Relaxed crystal structures

ScZn (Pm-3m), relaxed in PBE:
{"group": "Pm-3m", "cell": {"a": 3.352}, "sites": [["Sc", "1a", 0, 0, 0], ["Zn", "1b", 0.5, 0.5, 0.5]]}

SrAu (Cmcm), relaxed in PBE:
{"group": "Cmcm", "cell": {"a": 4.327, "b": 11.687, "c": 4.774}, "sites": [["Sr", "4c", 0, 0.1382, 0.25], ["Au", "4c", 0, 0.4223, 0.25]]}

SrPd (Pm-3m), relaxed in PBE:
{"group": "Pm-3m", "cell": {"a": 3.738}, "sites": [["Sr", "1a", 0, 0, 0], ["Pd", "1b", 0.5, 0.5, 0.5]]}
